Relaxed structures from a DFT study of VSi2 (P6222)

They can include metastable forms and reference structures, such as a clean host or a free molecule. Learned potentials proposed many of the starting structures, and made any amorphous part.

A crystal (VSi2), relaxed in rev-vdW-DF2:
{"group": "P6_222", "cell": {"a": 4.561, "c": 6.356}, "sites": [["Si", "6j", 0.163, 0.3261, 0.5], ["V", "3d", 0, 0.5, "1/6"]]}

A crystal (VSi2), relaxed in rev-vdW-DF2:
{"group": "P6_422", "cell": {"a": 4.561, "c": 6.356}, "sites": [["Si", "6i", 0.163, 0.3261, 0], ["V", "3c", 0, 0.5, "1/3"]]}
